Relaxed crystal structures

Zr4NbC5 (R-3m), relaxed in r2SCAN:
{"group": "R-3m", "cell": {"a": 3.295, "c": 40.417}, "sites": [["Nb", "3a", 0, 0, 0], ["Zr", "6c", 0, 0, 0.2004], ["Zr", "6c", 0, 0, 0.3988], ["C", "6c", 0, 0, 0.0988], ["C", "6c", 0, 0, 0.3023], ["C", "3b", 0, 0, 0.5]]}
